Relaxed structures: Pnma SrSnO3(001) on F-43m CdTe(110)

2 cells of SrSnO3(001) on 3 of CdTe(110), with [010] along [1-1-2]; the film is strained by −1.1% and −1.2% in the plane and +0.9% along its normal. The learned potential PET-MAD placed the film on the substrate, for up to three pairs of terminations. DFT then relaxed up to 6 Å on each side of the interface, with the rest of the substrate held and the rest of the film rigid, and the same atoms of each slab alone.

The strained slab of Pnma SrSnO3(001) alone (84 O, 28 Sn and 28 Sr atoms), relaxed in r2SCAN+rVV10:
140
Lattice="4.6152 6.5269 0 -9.2304 6.5269 0 0 0 33.6" pbc="T T F"
O 0.283 4.011 7.006
O -4.333 7.275 7.006
O 4.421 6.253 7.068
O -0.194 9.516 7.068
O -0.125 6.825 7.717
O -4.741 10.088 7.717
Sr 2.339 5.073 7.867
Sr -2.276 8.336 7.867
Sr 0.009 1.87 8.086
Sr -4.607 5.133 8.086
Sn -0.922 5.03 8.164
Sn -5.537 8.293 8.165
Sn 0.991 8.468 8.194
Sn -3.624 11.731 8.194
O -2.235 3.47 8.399
O -6.851 6.734 8.399
O 2.325 7.261 9.22
O -2.29 10.525 9.219
O -2.21 6.105 9.448
O -6.825 9.368 9.449
O 0.228 4.71 9.739
O -4.385 7.974 9.738
O 0.124 8.931 9.938
O -4.492 12.194 9.938
O -0.006 1.898 10.614
O -4.622 5.162 10.614
Sn 1.162 3.523 11.022
Sr -2.382 3.591 11.022
Sn -3.453 6.787 11.022
Sn 3.447 6.791 10.999
Sr -6.997 6.854 11.022
Sn -1.168 10.054 10.999
Sr 0.03 6.759 11.054
Sr -4.586 10.022 11.054
O 2.367 5.121 11.426
O -2.248 8.383 11.426
O 2.286 7.911 12.239
O -2.329 11.174 12.239
O -0.28 4.159 12.363
O -4.896 7.423 12.363
O -2.612 5.837 12.638
O -7.227 9.101 12.638
O 0.026 9.573 12.642
O -4.59 12.836 12.642
O -0.05 6.827 13.501
O -4.665 10.09 13.501
Sr -0.105 1.972 13.885
Sr 2.425 5.076 13.922
Sr -4.72 5.236 13.885
Sn -1.147 5.155 13.904
Sr -2.19 8.339 13.922
Sn -5.762 8.419 13.904
Sn 1.161 8.418 13.903
Sn -3.454 11.681 13.903
O -2.245 3.483 14.305
O -6.86 6.747 14.305
O 0.317 4.47 15.167
O 2.297 7.263 15.164
O -4.299 7.734 15.167
O -2.318 10.526 15.164
O -1.992 6.105 15.522
O -0.012 8.896 15.526
O -6.607 9.368 15.522
O -4.627 12.16 15.526
O 0.063 1.851 16.386
O -4.552 5.115 16.386
Sn 1.16 3.524 16.789
Sr -2.413 3.604 16.808
Sr 0.117 6.707 16.769
Sn -3.455 6.787 16.789
Sn 3.469 6.787 16.789
Sr -7.028 6.868 16.808
Sr -4.498 9.97 16.769
Sn -1.147 10.05 16.789
O 2.257 5.196 17.189
O -2.358 8.46 17.189
O 2.333 7.943 18.049
O -2.283 11.206 18.049
O -0.305 4.209 18.052
O -4.92 7.472 18.052
O -2.612 5.837 18.408
O -7.227 9.101 18.408
O 0.026 9.573 18.412
O -4.59 12.836 18.412
O -0.05 6.827 19.271
O -4.665 10.09 19.271
Sr -0.105 1.972 19.655
Sr 2.425 5.076 19.693
Sr -4.72 5.236 19.655
Sn -1.147 5.155 19.674
Sr -2.19 8.339 19.693
Sn -5.762 8.419 19.674
Sn 1.161 8.418 19.674
Sn -3.454 11.681 19.674
O -2.245 3.483 20.075
O -6.86 6.747 20.075
O 0.317 4.47 20.938
O 2.297 7.263 20.934
O -4.299 7.734 20.938
O -2.318 10.526 20.934
O -1.992 6.105 21.292
O -0.012 8.896 21.296
O -6.607 9.368 21.292
O -4.627 12.16 21.296
O -0.03 1.904 22.129
O -4.645 5.167 22.129
Sr -2.329 3.587 22.525
Sr 0.112 6.72 22.547
Sr -6.944 6.851 22.525
Sr -4.504 9.983 22.547
Sn 1.145 3.521 22.564
Sn -3.47 6.785 22.564
Sn 3.491 6.781 22.576
Sn -1.124 10.044 22.576
O 2.315 5.153 22.981
O -2.3 8.417 22.981
O 2.201 7.928 23.624
O -2.414 11.191 23.624
O -2.628 5.592 23.909
O -7.244 8.855 23.909
O -0.137 4.221 24.095
O -4.752 7.484 24.095
O -0.01 9.586 24.372
O -4.626 12.85 24.372
O -0.067 6.847 25.159
O -4.683 10.11 25.159
Sn -1.385 5.292 25.416
Sn 1.333 8.377 25.373
Sn -6 8.555 25.416
Sn -3.282 11.641 25.373
Sr 2.316 5.176 25.497
Sr -2.299 8.44 25.497
Sr -0.018 1.988 25.733
Sr -4.633 5.251 25.733
O -2.156 3.486 25.894
O -6.771 6.749 25.894
O 2.504 7.314 26.513
O -2.111 10.577 26.513
O 2.048 3.047 26.612
O -2.567 6.31 26.612

The interface (30 Cd, 84 O, 28 Sn, 28 Sr and 30 Te atoms), relaxed in r2SCAN+rVV10:
200
Lattice="4.6152 6.5269 0 -9.2304 6.5269 0 0 0 56" pbc="T T F"
Te -4.618 5.041 6.857
Te -0.002 5.041 6.857
Te -4.618 11.568 6.857
Cd -2.311 3.733 7.664
Cd 2.304 3.733 7.664
Cd -2.311 10.26 7.664
Cd -4.616 6.459 9.278
Cd -0.001 6.459 9.278
Cd -4.616 12.986 9.278
Te -6.926 8.105 9.406
Te -2.31 8.105 9.406
Te 2.305 8.106 9.406
Cd -2.308 3.264 11.668
Cd 2.308 3.264 11.668
Te -4.615 4.895 11.668
Te 0 4.895 11.668
Cd -2.308 9.79 11.668
Te -4.615 11.422 11.668
Cd 0 0 13.976
Te -2.308 1.632 13.976
Cd -4.615 6.527 13.976
Cd 0 6.527 13.976
Te -6.923 8.159 13.976
Te -2.308 8.159 13.976
Cd -2.308 3.264 16.283
Cd 2.308 3.264 16.283
Te -4.615 4.895 16.283
Te 0 4.895 16.283
Cd -2.308 9.79 16.283
Te -4.615 11.422 16.283
Cd 0 0 18.591
Te -2.308 1.632 18.591
Cd -4.615 6.527 18.591
Cd 0 6.527 18.591
Te -6.923 8.159 18.591
Te -2.308 8.159 18.591
Cd -2.308 3.264 20.898
Cd 2.308 3.263 20.898
Te -4.615 4.895 20.898
Te 0 4.895 20.898
Cd -2.308 9.79 20.898
Te -4.615 11.422 20.898
Cd 0 0 23.206
Te -2.308 1.632 23.206
Cd -4.615 6.527 23.206
Cd 0 6.527 23.206
Te -6.923 8.159 23.206
Te -2.308 8.159 23.206
Cd -2.465 3.565 25.196
Te 0.057 4.754 25.326
Cd -6.777 9.827 25.447
Te -4.831 4.993 25.537
Te -4.523 11.469 25.72
Cd -2.297 9.563 25.753
Te -2.598 2.036 27.443
Cd 0.543 6.266 27.553
Cd -0.346 0.53 27.688
Cd -4.775 6.823 27.681
Te -2.021 7.608 27.896
Te -7.135 8.463 27.917
O 1.229 6.068 29.665
O -5.441 6.298 29.689
O -0.931 3.17 29.888
O -3.54 9.632 29.885
O 4.08 6.729 30.098
O -0.573 10.077 30.439
Sr -3.011 11.836 30.522
Sr 1.558 8.547 30.657
Sr -0.852 5.384 30.788
Sr -5.409 8.567 30.817
Sn -2.043 8.67 30.751
Sn 0.344 2.107 30.857
Sn -4.316 5.295 30.942
Sn 2.665 5.386 30.853
O 1.788 3.58 31.197
O -2.989 6.829 31.155
O -3.004 4.166 32.007
O -7.667 7.412 31.954
O -0.511 7.803 31.967
O -5.04 11.238 32.051
O 1.916 6.353 32.446
O -0.672 2.45 32.596
O -5.374 5.765 32.561
O -2.716 9.418 32.564
O -0.638 5.235 33.27
O -5.345 8.554 33.301
Sn -1.9 3.67 33.684
Sr 1.455 3.755 33.733
Sr 3.977 6.835 33.734
Sn -6.552 6.955 33.691
Sn 0.378 6.963 33.655
Sr -3.17 7.051 33.715
Sr -0.664 10.095 33.706
Sn -4.212 10.225 33.666
O 1.437 8.654 34.089
O -3.147 11.908 34.114
O -3.031 4.847 34.944
O -1.07 7.626 34.952
O -7.671 8.106 34.951
O -5.676 10.902 34.957
O -0.745 3.219 35.313
O 1.233 6.01 35.309
O -5.361 6.482 35.313
O -3.383 9.274 35.309
O 3.794 7 36.171
O -0.821 10.263 36.171
Sn 0.39 2.064 36.574
Sn -4.225 5.327 36.574
Sn 2.697 5.328 36.574
Sr -0.875 5.408 36.555
Sr 1.654 8.512 36.593
Sn -1.918 8.592 36.574
Sr -5.491 8.672 36.555
Sr -2.961 11.776 36.593
O 1.6 3.656 36.975
O -3.016 6.92 36.975
O -3.089 4.172 37.834
O -7.705 7.436 37.834
O -0.454 7.907 37.838
O -5.07 11.17 37.838
O -0.783 2.542 38.197
O -5.398 5.806 38.197
O 1.853 6.278 38.193
O -2.763 9.541 38.193
O -0.708 5.288 39.057
O -5.323 8.551 39.057
Sr 3.961 6.88 39.439
Sr -0.654 10.143 39.439
Sn -1.918 3.696 39.459
Sr 1.431 3.777 39.479
Sn -6.533 6.96 39.459
Sr -3.184 7.041 39.479
Sn 0.389 6.96 39.459
Sn -4.226 10.223 39.459
O 1.486 8.632 39.86
O -3.129 11.896 39.86
O -3.053 4.852 40.719
O -1.076 7.645 40.722
O -7.669 8.116 40.719
O -5.691 10.908 40.722
O -0.745 3.219 41.083
O 1.233 6.01 41.079
O -5.361 6.482 41.083
O -3.383 9.274 41.079
O 3.794 7 41.942
O -0.821 10.263 41.942
Sn 0.39 2.064 42.344
Sn -4.225 5.327 42.344
Sn 2.697 5.328 42.344
Sr -0.875 5.408 42.325
Sn -1.918 8.592 42.344
Sr -5.491 8.672 42.325
Sr 1.654 8.512 42.363
Sr -2.961 11.776 42.363
O 1.6 3.656 42.745
O -3.016 6.92 42.745
O -3.089 4.172 43.604
O -7.705 7.436 43.604
O -0.454 7.907 43.608
O -5.07 11.17 43.608
O -0.783 2.542 43.967
O -5.398 5.806 43.967
O 1.853 6.278 43.963
O -2.763 9.541 43.963
O -0.681 5.27 44.825
O -5.296 8.534 44.825
Sn -1.918 3.7 45.245
Sr 1.395 3.802 45.175
Sr 3.945 6.891 45.21
Sn -6.533 6.963 45.245
Sn 0.386 6.959 45.246
Sr -3.22 7.065 45.175
Sn -4.229 10.223 45.246
Sr -0.67 10.155 45.21
O 1.463 8.649 45.661
O -3.152 11.912 45.661
O -3.175 4.894 46.305
O -1.158 7.742 46.307
O -7.79 8.157 46.305
O -5.773 11.006 46.307
O -0.817 3.222 46.956
O 1.205 6.075 46.952
O -5.432 6.485 46.956
O -3.41 9.339 46.952
O 3.608 7.131 47.937
O -1.007 10.394 47.937
Sn 0.507 2.054 48.031
Sn 2.747 5.222 48.033
Sn -4.108 5.318 48.031
Sn -1.868 8.485 48.033
Sr 1.546 8.592 48.184
Sr -3.069 11.855 48.184
Sr -0.776 5.338 48.459
Sr -5.392 8.601 48.459
O 1.284 3.881 48.616
O -3.331 7.144 48.616
O -2.878 4.28 49.129
O -7.494 7.543 49.129
O -0.479 7.67 49.13
O -5.094 10.934 49.13

The strained slab of Pnma SrSnO3(001) alone (84 O, 28 Sn and 28 Sr atoms), relaxed in r2SCAN+rVV10:
140
Lattice="4.6152 6.5269 0 -9.2304 6.5269 0 0 0 33.6" pbc="T T F"
O -0.947 3.123 7.13
O 1.264 6.249 7.128
O -5.562 6.386 7.13
O -3.351 9.513 7.128
O 4.088 6.803 7.663
O -0.527 10.067 7.663
Sr 1.561 8.59 7.773
Sr -3.054 11.853 7.773
Sr -0.766 5.341 8.062
Sr -5.382 8.604 8.062
Sn 0.274 2.089 8.23
Sn -4.341 5.352 8.23
Sn 2.646 5.443 8.229
Sn -1.969 8.706 8.229
O 1.775 3.543 8.333
O -2.84 6.807 8.333
O -3.022 4.178 9.3
O -7.637 7.442 9.3
O -0.423 7.854 9.299
O -5.038 11.117 9.299
O -0.653 2.513 9.957
O -5.269 5.777 9.957
O 1.937 6.177 9.955
O -2.679 9.441 9.955
O -0.686 5.283 10.592
O -5.301 8.547 10.592
Sn -1.918 3.705 11.008
Sr 1.45 3.774 11.05
Sn -6.533 6.968 11.008
Sr -3.165 7.037 11.05
Sn 0.392 6.972 11.007
Sn -4.223 10.235 11.007
Sr 3.999 6.865 11.081
Sr -0.616 10.129 11.081
O 1.461 8.66 11.429
O -3.154 11.924 11.429
O -3.046 4.857 12.287
O -1.068 7.65 12.289
O -7.662 8.12 12.287
O -5.684 10.914 12.289
O -0.754 3.236 12.656
O 1.224 6.027 12.652
O -5.37 6.499 12.656
O -3.392 9.291 12.652
O 3.785 7.017 13.515
O -0.83 10.28 13.515
Sn 0.381 2.081 13.917
Sn -4.234 5.345 13.917
Sn 2.688 5.346 13.918
Sr -0.885 5.426 13.898
Sr 1.645 8.529 13.936
Sn -1.927 8.609 13.918
Sr -5.5 8.689 13.898
Sr -2.97 11.793 13.936
O 1.591 3.673 14.319
O -3.025 6.937 14.319
O -3.098 4.189 15.178
O -7.714 7.453 15.178
O -0.463 7.924 15.181
O -5.079 11.187 15.181
O -0.792 2.56 15.54
O -5.407 5.823 15.54
O 1.843 6.295 15.536
O -2.772 9.559 15.536
O -0.717 5.305 16.4
O -5.332 8.568 16.4
Sn -1.927 3.714 16.803
Sr 1.422 3.794 16.822
Sr 3.952 6.897 16.782
Sn -6.542 6.977 16.803
Sn 0.38 6.977 16.803
Sr -3.193 7.058 16.822
Sn -4.235 10.241 16.803
Sr -0.663 10.16 16.782
O 1.477 8.65 17.203
O -3.139 11.913 17.203
O -3.063 4.869 18.063
O -1.085 7.662 18.066
O -7.678 8.133 18.063
O -5.7 10.926 18.066
O -0.754 3.236 18.426
O 1.224 6.027 18.422
O -5.37 6.499 18.426
O -3.392 9.291 18.422
O 3.785 7.017 19.285
O -0.83 10.28 19.285
Sn 0.381 2.081 19.688
Sn -4.234 5.345 19.688
Sn 2.688 5.346 19.688
Sr -0.885 5.426 19.669
Sr 1.645 8.529 19.706
Sn -1.927 8.609 19.688
Sr -5.5 8.689 19.669
Sr -2.97 11.793 19.706
O 1.591 3.673 20.089
O -3.025 6.937 20.089
O -3.098 4.189 20.948
O -7.714 7.453 20.948
O -0.463 7.924 20.951
O -5.079 11.187 20.951
O -0.792 2.56 21.31
O -5.407 5.823 21.31
O 1.843 6.295 21.306
O -2.772 9.559 21.306
O -0.69 5.288 22.169
O -5.305 8.551 22.169
Sr 1.386 3.819 22.519
Sr -3.229 7.082 22.519
Sn -1.927 3.717 22.588
Sr 3.936 6.909 22.553
Sn -6.542 6.98 22.588
Sn 0.377 6.976 22.59
Sn -4.238 10.24 22.59
Sr -0.68 10.172 22.553
O 1.454 8.666 23.005
O -3.162 11.929 23.005
O -3.184 4.911 23.649
O -7.799 8.174 23.649
O -1.167 7.76 23.651
O -5.782 11.023 23.651
O -0.826 3.239 24.299
O 1.196 6.093 24.295
O -5.441 6.502 24.299
O -3.419 9.356 24.295
O 3.599 7.148 25.281
O -1.016 10.411 25.281
Sn 0.498 2.071 25.375
Sn 2.738 5.239 25.376
Sn -4.117 5.335 25.375
Sn -1.877 8.502 25.376
Sr 1.537 8.609 25.527
Sr -3.078 11.873 25.527
Sr -0.786 5.355 25.803
Sr -5.401 8.619 25.803
O 1.275 3.898 25.959
O -3.34 7.161 25.959
O -2.888 4.297 26.473
O -7.503 7.56 26.473
O -0.488 7.688 26.473
O -5.103 10.951 26.473
